Relaxed structures from a DFT study of Si on B's site next to a vacancy of B in BN (F-43m)

They can include metastable forms, forms that only their symmetry keeps from distorting, and reference structures, such as a clean host or a free molecule. Many lattices were held, and may come from another functional. Learned potentials proposed many of the starting structures, and made any amorphous part.

A supercell with the defect (46 B, 48 N and 1 Si atoms, charge -1, net moment 1 μB), relaxed in r2SCAN:
95
Lattice="7.2196 -3.6098 3.6098 7.2196 -1.8049 -5.4147 0 9.0245 -1.8049" pbc="T T T"
N 8.131 4.513 -6.313
N 6.319 6.321 -6.314
B 7.223 -1.798 -5.408
B 7.235 1.803 -5.418
B 9.041 3.613 -5.417
B 7.225 5.422 -5.41
B 5.409 7.236 -5.425
N 8.129 -0.901 -4.504
N 6.323 0.898 -4.518
N 9.928 0.895 -4.496
N 8.145 2.688 -4.544
N 11.72 2.705 -4.481
N 6.326 4.518 -4.52
N 9.951 4.511 -4.53
N 4.501 6.339 -4.54
B 9.024 -1.812 -3.599
B 7.222 0 -3.611
B 10.833 -0.008 -3.595
B 5.421 1.781 -3.632
B 9.032 1.805 -3.606
B 12.633 1.801 -3.596
B 7.296 3.63 -3.633
B 10.821 3.607 -3.604
B 8.995 5.387 -3.588
B 5.441 5.473 -3.638
B 3.595 7.242 -3.624
N 6.391 2.643 -2.77
N 8.183 4.437 -2.798
N 4.47 4.59 -2.773
N 6.255 6.413 -2.794
N 8.123 -2.706 -2.708
N 11.739 -2.71 -2.7
N 6.317 -0.882 -2.723
N 9.932 -0.91 -2.699
N 13.545 -0.91 -2.697
N 4.512 0.906 -2.707
N 8.136 0.89 -2.704
N 11.735 0.893 -2.697
N 2.727 2.727 -2.703
N 9.933 2.694 -2.705
N 2.7 6.336 -2.708
B 12.639 -3.61 -1.802
B 7.216 -1.812 -1.794
B 10.822 -1.817 -1.797
B 5.411 0.001 -1.807
B 9.023 -0.01 -1.801
B 12.644 0.001 -1.8
B 3.584 1.784 -1.799
B 7.254 1.781 -1.798
B 10.825 1.81 -1.812
B 1.813 3.613 -1.801
B 8.987 3.64 -1.835
Si 5.49 3.673 -1.78
B 3.599 5.457 -1.806
B 1.805 7.234 -1.797
N 11.728 -4.505 -0.904
N 9.922 -2.71 -0.897
N 4.501 -0.886 -0.906
N 8.124 -0.9 -0.9
N 11.737 -0.902 -0.899
N 2.705 0.896 -0.891
N 6.321 0.899 -0.896
N 9.92 0.904 -0.909
N 0.914 2.723 -0.887
N 8.118 2.71 -0.898
N 2.725 4.518 -0.906
N 9.912 4.523 -0.911
N 4.53 6.32 -0.905
N 4.463 2.648 -0.848
N 6.347 4.535 -0.72
B 10.81 -3.608 -0.003
B 5.444 -1.816 -0.011
B 8.997 -1.825 0.016
B 3.608 -0.005 0.006
B 7.225 -0.009 0.007
B 10.811 0.008 -0.022
B 1.805 1.805 0.004
B 5.42 1.777 0.041
B 9.017 1.816 -0.001
B 3.595 3.612 0.037
B 7.228 3.635 0.039
B 5.45 5.424 0.035
N 2.716 -0.903 0.912
N 6.324 -0.9 0.906
N 4.517 0.887 0.923
N 8.129 0.903 0.908
N 6.322 2.683 0.939
N 8.135 4.517 0.93
N 8.187 -2.61 0.984
B 8.989 -3.597 1.783
B 3.623 -1.811 1.806
B 7.241 -1.814 1.794
B 5.422 -0.012 1.815
B 7.223 1.799 1.821
N 6.324 -2.689 2.734

A supercell with the defect (46 B, 48 N and 1 Si atoms, charge -1, net moment 1 μB), relaxed in HSE06:
95
Lattice="7.2196 -3.6098 3.6098 7.2196 -1.8049 -5.4147 0 9.0245 -1.8049" pbc="T T T"
N 6.317 6.322 -6.317
B 7.221 -1.799 -5.404
B 7.228 1.806 -5.418
B 9.038 3.611 -5.417
B 7.224 5.421 -5.407
B 5.405 7.237 -5.424
N 8.125 -0.901 -4.506
N 6.32 0.902 -4.522
N 9.925 0.893 -4.501
N 8.143 2.687 -4.545
N 11.719 2.705 -4.486
N 6.327 4.521 -4.518
N 9.95 4.51 -4.534
N 4.493 6.338 -4.547
N 8.119 6.315 -4.513
B 9.019 -1.816 -3.597
B 7.215 0 -3.611
B 10.832 -0.008 -3.598
B 5.421 1.787 -3.632
B 9.029 1.804 -3.609
B 12.633 1.801 -3.599
B 7.3 3.638 -3.628
B 10.818 3.607 -3.607
B 8.996 5.38 -3.592
B 5.443 5.496 -3.632
B 3.6 7.238 -3.625
N 6.394 2.646 -2.771
N 8.199 4.439 -2.784
N 4.459 4.59 -2.776
N 6.249 6.404 -2.783
N 11.736 -2.709 -2.704
N 6.314 -0.878 -2.73
N 9.93 -0.91 -2.702
N 13.543 -0.91 -2.7
N 4.511 0.909 -2.71
N 8.133 0.889 -2.707
N 11.736 0.893 -2.701
N 2.717 2.717 -2.707
N 9.937 2.686 -2.71
N 2.698 6.334 -2.709
B 12.632 -3.605 -1.8
B 7.187 -1.826 -1.789
B 10.824 -1.814 -1.803
B 5.409 -0.002 -1.809
B 9.019 -0.011 -1.805
B 12.646 0.007 -1.799
B 3.59 1.785 -1.803
B 7.253 1.781 -1.799
B 10.825 1.811 -1.817
B 1.808 3.614 -1.805
B 8.996 3.633 -1.844
Si 5.499 3.691 -1.785
B 3.595 5.454 -1.808
B 1.807 7.227 -1.792
N 11.724 -4.503 -0.907
N 9.924 -2.708 -0.902
N 4.491 -0.88 -0.907
N 8.121 -0.904 -0.901
N 11.737 -0.899 -0.902
N 2.701 0.899 -0.895
N 6.32 0.898 -0.898
N 9.917 0.903 -0.913
N 0.909 2.713 -0.897
N 4.466 2.652 -0.852
N 8.119 2.709 -0.899
N 2.719 4.512 -0.909
N 9.916 4.52 -0.91
N 0.91 6.315 -0.899
N 4.524 6.318 -0.908
N 6.359 4.548 -0.712
B 10.814 -3.608 -0.004
B 5.438 -1.824 -0.038
B 9.014 -1.812 -0.017
B 3.607 -0.007 0.003
B 7.223 -0.011 0.004
B 10.811 0.012 -0.028
B 1.801 1.803 0.006
B 5.421 1.778 0.035
B 9.017 1.814 -0.004
B 3.593 3.611 0.032
B 7.231 3.628 0.041
B 5.438 5.427 0.035
B 3.621 7.211 -0.004
N 2.714 -0.904 0.911
N 6.32 -0.903 0.903
N 4.514 0.888 0.918
N 8.127 0.901 0.906
N 6.322 2.684 0.935
N 8.139 4.513 0.933
N 8.212 -2.608 1.006
B 9.014 -3.627 1.805
B 7.207 -1.802 1.808
B 5.419 -0.011 1.81
B 7.222 1.798 1.82
N 6.318 -2.686 2.735

A supercell with the defect (46 B, 48 N and 1 Si atoms, charge -1, net moment 1 μB), relaxed in PBEsol:
95
Lattice="7.2196 -3.6098 3.6098 7.2196 -1.8049 -5.4147 0 9.0245 -1.8049" pbc="T T T"
N 8.131 4.513 -6.312
N 6.318 6.322 -6.313
B 7.223 -1.797 -5.406
B 7.232 1.803 -5.419
B 9.04 3.613 -5.417
B 7.225 5.421 -5.411
B 5.409 7.236 -5.424
N 8.129 -0.9 -4.504
N 6.322 0.899 -4.519
N 9.927 0.896 -4.495
N 8.145 2.688 -4.546
N 11.722 2.708 -4.482
N 6.324 4.516 -4.522
N 9.948 4.512 -4.528
N 4.499 6.34 -4.542
B 9.025 -1.811 -3.6
B 7.221 0.001 -3.612
B 10.832 -0.007 -3.596
B 5.418 1.781 -3.632
B 9.03 1.805 -3.606
B 12.634 1.802 -3.596
B 7.288 3.625 -3.639
B 10.82 3.61 -3.602
B 8.996 5.394 -3.591
B 5.441 5.476 -3.639
B 3.597 7.242 -3.623
N 6.395 2.638 -2.776
N 8.179 4.434 -2.8
N 4.465 4.595 -2.778
N 6.261 6.405 -2.794
N 8.124 -2.706 -2.709
N 11.738 -2.709 -2.7
N 6.318 -0.881 -2.724
N 9.932 -0.909 -2.699
N 13.544 -0.91 -2.698
N 4.511 0.906 -2.707
N 8.136 0.89 -2.705
N 11.734 0.895 -2.698
N 2.727 2.727 -2.703
N 9.93 2.697 -2.705
N 2.7 6.337 -2.707
B 12.638 -3.608 -1.801
B 7.212 -1.812 -1.795
B 10.821 -1.816 -1.797
B 5.412 0 -1.806
B 9.022 -0.01 -1.8
B 12.642 0.001 -1.802
B 3.584 1.785 -1.799
B 7.253 1.78 -1.797
B 10.824 1.811 -1.811
B 1.813 3.612 -1.801
B 8.989 3.638 -1.828
Si 5.496 3.68 -1.78
B 3.599 5.457 -1.805
B 1.807 7.234 -1.794
N 11.727 -4.503 -0.903
N 9.919 -2.71 -0.897
N 4.502 -0.887 -0.905
N 8.123 -0.9 -0.9
N 11.736 -0.902 -0.9
N 2.707 0.896 -0.888
N 6.321 0.9 -0.897
N 9.919 0.905 -0.909
N 0.913 2.724 -0.886
N 8.118 2.711 -0.896
N 2.725 4.518 -0.906
N 9.911 4.524 -0.909
N 4.532 6.32 -0.904
N 4.462 2.647 -0.845
N 6.362 4.546 -0.716
B 10.81 -3.608 -0.002
B 5.447 -1.818 -0.015
B 8.994 -1.825 0.018
B 3.61 -0.003 0.007
B 7.225 -0.01 0.007
B 10.811 0.008 -0.022
B 1.805 1.805 0.005
B 5.421 1.779 0.04
B 9.018 1.815 0
B 3.596 3.613 0.036
B 7.232 3.63 0.045
B 5.447 5.43 0.038
N 2.718 -0.903 0.913
N 6.324 -0.9 0.905
N 4.518 0.888 0.924
N 8.129 0.903 0.908
N 6.323 2.685 0.938
N 8.137 4.517 0.934
N 8.185 -2.613 0.988
B 8.989 -3.595 1.788
B 3.624 -1.809 1.806
B 7.24 -1.814 1.797
B 5.423 -0.012 1.814
B 7.224 1.798 1.821
N 6.324 -2.687 2.737

A supercell with the defect (46 B, 48 N and 1 Si atoms, charge -1, net moment 1 μB), relaxed in RPBE:
95
Lattice="7.2196 -3.6098 3.6098 7.2196 -1.8049 -5.4147 0 9.0245 -1.8049" pbc="T T T"
N 8.131 4.513 -6.312
N 6.319 6.322 -6.314
B 7.223 -1.798 -5.407
B 7.233 1.803 -5.418
B 9.04 3.613 -5.417
B 7.225 5.421 -5.411
B 5.409 7.236 -5.423
N 8.129 -0.9 -4.504
N 6.322 0.898 -4.519
N 9.927 0.896 -4.495
N 8.144 2.688 -4.545
N 11.722 2.707 -4.483
N 6.324 4.516 -4.521
N 9.948 4.512 -4.528
N 4.499 6.34 -4.541
B 9.025 -1.811 -3.6
B 7.222 0.001 -3.611
B 10.832 -0.007 -3.596
B 5.418 1.781 -3.632
B 9.03 1.805 -3.606
B 12.634 1.802 -3.597
B 7.289 3.627 -3.637
B 10.82 3.61 -3.603
B 8.995 5.393 -3.59
B 5.442 5.475 -3.637
B 3.597 7.242 -3.623
N 6.393 2.639 -2.775
N 8.176 4.439 -2.796
N 4.465 4.594 -2.777
N 6.264 6.402 -2.79
N 8.124 -2.706 -2.709
N 11.738 -2.709 -2.7
N 6.318 -0.882 -2.723
N 9.932 -0.909 -2.699
N 13.544 -0.91 -2.698
N 4.511 0.906 -2.707
N 8.136 0.89 -2.705
N 11.735 0.895 -2.698
N 2.726 2.726 -2.704
N 9.93 2.698 -2.705
N 2.7 6.337 -2.707
B 12.638 -3.609 -1.801
B 7.213 -1.813 -1.794
B 10.821 -1.817 -1.797
B 5.412 0 -1.806
B 9.022 -0.01 -1.8
B 12.642 0.002 -1.801
B 3.584 1.785 -1.8
B 7.253 1.781 -1.797
B 10.825 1.811 -1.811
B 1.813 3.612 -1.801
B 8.988 3.639 -1.829
Si 5.495 3.679 -1.78
B 3.599 5.457 -1.805
B 1.807 7.234 -1.795
N 11.727 -4.504 -0.903
N 9.919 -2.71 -0.897
N 4.503 -0.887 -0.905
N 8.123 -0.9 -0.9
N 11.736 -0.902 -0.9
N 2.706 0.896 -0.889
N 6.321 0.9 -0.897
N 9.919 0.905 -0.909
N 0.913 2.723 -0.887
N 8.118 2.711 -0.896
N 2.725 4.518 -0.906
N 9.911 4.523 -0.91
N 4.531 6.32 -0.904
N 4.463 2.648 -0.846
N 6.364 4.548 -0.723
B 10.81 -3.608 -0.002
B 5.447 -1.819 -0.014
B 8.995 -1.825 0.017
B 3.61 -0.004 0.006
B 7.225 -0.01 0.007
B 10.811 0.008 -0.021
B 1.805 1.805 0.004
B 5.421 1.779 0.039
B 9.018 1.815 0
B 3.596 3.613 0.036
B 7.231 3.632 0.042
B 5.448 5.429 0.036
N 2.718 -0.903 0.913
N 6.324 -0.901 0.905
N 4.517 0.888 0.923
N 8.129 0.903 0.908
N 6.323 2.686 0.937
N 8.137 4.517 0.933
N 8.183 -2.616 0.984
B 8.989 -3.595 1.787
B 3.623 -1.809 1.806
B 7.24 -1.814 1.796
B 5.423 -0.012 1.814
B 7.223 1.798 1.821
N 6.324 -2.687 2.736

A supercell with the defect (106 B, 108 N and 1 Si atoms, charge -1, net moment 1 μB), relaxed in r2SCAN:
215
Lattice="0 10.8294 0 -10.8294 0 0 0 0 10.8294" pbc="T T T"
B -0.001 0 -0.001
B -9.032 1.804 0.001
B -5.41 1.781 0.034
B -7.243 3.614 0.034
B -3.597 3.635 0.035
B -9.03 5.42 0.004
B -5.39 5.428 0.035
B 0.001 7.222 0.002
B -9.025 9.024 -0.001
B -1.802 9.025 0.002
B -7.221 10.822 0.001
B -3.604 10.824 0.004
N -9.928 0.901 0.903
N -6.32 0.89 0.916
N -2.705 0.899 0.906
N -8.135 2.705 0.916
N -4.511 2.685 0.936
N -0.9 2.707 0.904
N -9.928 4.513 0.905
N -6.339 4.514 0.936
N -2.685 4.513 0.933
N -8.125 6.32 0.906
N -4.511 6.339 0.933
N -0.891 6.322 0.915
N -9.926 8.125 0.905
N -6.318 8.125 0.904
N -2.702 8.133 0.915
N -8.124 9.926 0.903
N -4.512 9.926 0.905
N -0.9 9.928 0.905
B -9.026 -0.001 1.804
B -1.803 -0.001 1.805
B -7.222 1.803 1.814
B -3.61 1.798 1.817
B -0.001 1.805 1.803
B -9.032 3.611 1.812
B -5.417 3.607 1.816
B -1.797 3.613 1.815
B -10.827 5.415 1.809
B -7.226 5.415 1.817
B -3.603 5.422 1.814
B -9.025 7.221 1.805
B -5.412 7.228 1.815
B -1.802 7.222 1.809
B -7.22 9.024 1.803
B -3.609 9.027 1.809
B 0 9.025 1.806
B -5.414 10.822 1.812
N -8.124 0.901 2.709
N -4.511 0.895 2.716
N -0.9 0.9 2.706
N -9.927 2.705 2.708
N -6.321 2.704 2.717
N -2.702 2.704 2.714
N -8.129 4.513 2.716
N -4.511 4.514 2.713
N -0.894 4.512 2.714
N -9.927 6.32 2.709
N -6.321 6.323 2.714
N -2.702 6.322 2.715
N -8.125 8.125 2.706
N -4.513 8.131 2.714
N -0.9 8.124 2.71
N -9.927 9.927 2.707
N -6.32 9.927 2.708
N -2.705 9.927 2.709
B -7.221 0 3.61
B -9.025 1.804 3.61
B -5.413 1.805 3.614
B -1.8 1.802 3.608
B -10.825 3.609 3.61
B -7.22 3.612 3.614
B -3.604 3.612 3.613
B -9.028 5.416 3.61
B -5.412 5.421 3.613
B -1.801 5.416 3.615
B -7.223 7.225 3.608
B -3.608 7.223 3.615
B -0.003 7.219 3.613
B -9.027 9.025 3.609
B -5.416 9.029 3.61
B -1.806 9.022 3.613
B -3.609 10.826 3.61
B 0 10.827 3.609
N -9.924 0.899 4.509
N -6.318 0.903 4.512
N -2.702 0.894 4.506
N -8.122 2.706 4.512
N -4.509 2.707 4.512
N -0.891 2.701 4.503
N -9.923 4.512 4.506
N -6.318 4.516 4.512
N -2.701 4.512 4.509
N -8.131 6.322 4.506
N -4.513 6.324 4.509
N -0.901 6.318 4.513
N -9.93 8.123 4.511
N -6.324 8.133 4.503
N -2.707 8.124 4.513
N -8.125 9.93 4.509
N -4.513 9.931 4.506
N -0.901 9.924 4.511
B -9.026 -0.001 5.412
B -10.825 1.801 5.411
B -7.219 1.806 5.412
B -3.596 1.801 5.405
B -9.029 3.611 5.408
B -5.402 3.623 5.419
B -1.787 3.606 5.406
B -7.223 5.428 5.405
B -3.603 5.421 5.422
B 0.001 5.409 5.413
B -9.03 7.222 5.414
B -5.419 7.237 5.406
B -1.814 7.21 5.426
B -7.223 9.029 5.411
B -3.616 9.025 5.413
B -0.004 9.02 5.416
B -5.414 10.825 5.408
B -1.802 10.824 5.414
N -8.121 0.903 6.315
N -4.509 0.89 6.304
N -0.894 0.893 6.31
N -9.92 2.702 6.311
N -6.314 2.711 6.316
N -2.684 2.686 6.282
N -8.135 4.516 6.304
N -4.503 4.522 6.312
N -0.877 4.507 6.294
N -9.929 6.319 6.316
N -6.339 6.341 6.282
N -2.711 6.313 6.318
N -8.131 8.131 6.31
N -4.518 8.147 6.294
N -0.905 8.119 6.319
N -9.928 9.926 6.314
N -6.323 9.934 6.311
N -2.705 9.925 6.316
B -9.026 1.803 7.215
B -5.404 1.784 7.194
B -1.787 1.802 7.211
B -7.241 3.621 7.194
B -3.529 3.639 7.203
B -0.001 3.605 7.213
B -9.034 5.421 7.218
B -1.83 5.383 7.242
B -5.385 5.495 7.204
B -7.223 7.237 7.211
B -3.641 7.195 7.242
B -0.01 7.213 7.223
B -9.029 9.026 7.217
B -5.419 9.024 7.213
B -1.811 9.014 7.223
B -10.828 10.825 7.217
B -7.222 10.828 7.215
B -3.604 10.82 7.218
N -2.621 4.437 8.049
N -4.587 6.404 8.049
N -9.922 0.896 8.12
N -6.316 0.901 8.121
N -2.69 0.887 8.12
N -4.438 2.646 8.059
N -8.123 2.709 8.121
N -0.877 2.683 8.117
N -9.928 4.513 8.121
N -6.379 4.587 8.059
N -8.138 6.335 8.12
N -0.904 6.314 8.125
N -9.931 8.126 8.121
N -6.342 8.148 8.117
N -2.71 8.121 8.125
N -8.129 9.932 8.12
N -4.512 9.926 8.121
N -0.899 9.923 8.121
B -10.826 1.801 9.017
B -7.241 1.783 9.027
B -3.57 1.782 9.027
B -9.03 3.614 9.025
B -1.824 3.632 8.988
Si -5.336 3.688 9.044
B -0.011 5.416 9.025
B -7.242 5.455 9.027
B -9.033 7.228 9.024
B -5.393 7.201 8.988
B -1.817 7.207 9.016
B -7.223 9.028 9.017
B -3.608 9.013 9.025
B 0 9.024 9.023
B -9.03 10.824 9.022
B -5.411 10.824 9.025
B -1.796 10.821 9.024
N -8.133 0.891 9.927
N -4.509 0.898 9.931
N -0.899 0.899 9.928
N -9.926 2.706 9.927
N -2.706 2.706 9.929
N -8.127 4.516 9.931
N -0.902 4.513 9.926
N -9.929 6.321 9.93
N -6.318 6.318 9.929
N -8.125 8.126 9.928
N -4.512 8.122 9.926
N -0.893 8.131 9.932
N -9.928 9.926 9.928
N -6.318 9.928 9.927
N -2.704 9.925 9.93
N -6.371 2.653 9.976
N -2.616 6.408 10.024
N -4.48 4.545 10.115
B -1.806 1.81 10.826
B -0.007 3.613 10.824
B -1.809 5.405 10.824
B -7.214 7.218 10.826
B -3.619 7.215 10.824
B -5.411 9.018 10.824
